Relaxed structures from a DFT study of the reaction H* + H* → H2(g) (recombinative desorption) at two bonded surface atoms (Ga-H and N-H) on otherwise clean GaN(10-10), strained by +3.0% in its plane

They can include metastable forms and reference structures, such as a clean host or a free molecule. Learned potentials proposed many of the starting structures, and made any amorphous part.

A slab (Ga48H18N48), relaxed in r2SCAN+rVV10 with the first 48 atoms held:
114
Lattice="13.0888 0 0 0 10.6586 0 0 0 22.5" pbc="T T F"
H 0 4.79 6
H 3.272 4.79 6
H 6.544 4.79 6
H 9.817 4.79 6
H 0 10.119 6
H 3.272 10.119 6
H 6.544 10.119 6
H 9.817 10.119 6
H 0 2.355 6.526
H 3.272 2.355 6.526
H 6.544 2.355 6.526
H 9.817 2.355 6.526
H 0 7.684 6.526
H 3.272 7.684 6.526
H 6.544 7.684 6.526
H 9.817 7.684 6.526
Ga 0 0 7.474
Ga 3.272 0 7.474
Ga 6.544 0 7.474
Ga 9.817 0 7.474
N 0 2.008 7.474
N 3.272 2.008 7.474
N 6.544 2.008 7.474
N 9.817 2.008 7.474
Ga 0 5.329 7.474
Ga 3.272 5.329 7.474
Ga 6.544 5.329 7.474
Ga 9.817 5.329 7.474
N 0 7.337 7.474
N 3.272 7.337 7.474
N 6.544 7.337 7.474
N 9.817 7.337 7.474
Ga 1.636 2.665 8.372
Ga 4.908 2.665 8.372
Ga 8.181 2.665 8.372
Ga 11.453 2.665 8.372
N 1.636 4.672 8.372
N 4.908 4.672 8.372
N 8.181 4.672 8.372
N 11.453 4.672 8.372
Ga 1.636 7.994 8.372
Ga 4.908 7.994 8.372
Ga 8.181 7.994 8.372
Ga 11.453 7.994 8.372
N 1.636 10.002 8.372
N 4.908 10.002 8.372
N 8.181 10.002 8.372
N 11.453 10.002 8.372
N 1.643 1.984 10.197
N 4.909 1.975 10.188
N 8.173 1.984 10.197
N 11.453 1.979 10.198
Ga 1.637 5.288 10.208
Ga 4.909 5.301 10.197
Ga 8.18 5.289 10.209
Ga 11.452 5.292 10.211
N 1.637 7.302 10.196
N 4.908 7.309 10.196
N 8.179 7.302 10.197
N 11.452 7.305 10.197
Ga 1.635 10.631 10.208
Ga 4.909 10.626 10.208
Ga 8.181 10.632 10.207
Ga 11.453 10.624 10.209
Ga 0.005 2.675 11.034
Ga 9.811 2.674 11.036
Ga -0.001 8.009 11.034
Ga 3.269 8.019 11.027
Ga 6.547 8.018 11.028
Ga 9.816 8.008 11.035
Ga 3.298 2.659 11.071
Ga 6.518 2.659 11.071
N 0.002 4.649 11.074
N 3.29 4.647 11.076
N 6.527 4.647 11.076
N 9.813 4.65 11.075
N 0 9.98 11.069
N 3.27 9.984 11.067
N 6.547 9.983 11.066
N 9.816 9.98 11.069
N -0.001 1.956 12.939
N 3.284 1.971 12.927
N 6.532 1.971 12.926
N 9.817 1.955 12.939
Ga 3.233 5.289 12.939
Ga 6.584 5.289 12.939
N 0 7.282 12.938
N 3.271 7.279 12.933
N 6.546 7.279 12.934
N 9.815 7.282 12.938
Ga -0.001 5.284 13
Ga 9.817 5.285 13.001
Ga 3.267 10.64 12.991
Ga 6.55 10.64 12.991
Ga 9.818 10.619 12.995
Ga 13.087 10.619 12.995
Ga 1.65 2.794 13.491
Ga 8.167 2.796 13.489
Ga 11.453 2.81 13.495
Ga 1.634 8.146 13.492
Ga 8.181 8.147 13.493
Ga 11.452 8.141 13.495
Ga 4.908 8.155 13.469
N 1.64 4.612 13.712
N 4.908 4.623 13.723
N 8.176 4.613 13.713
N 11.452 4.619 13.711
N 11.453 9.949 13.708
N 1.636 9.951 13.705
N 4.908 9.954 13.676
N 8.18 9.953 13.703
Ga 4.908 2.615 13.895
H 4.909 4.902 14.706
H 4.912 2.248 15.4
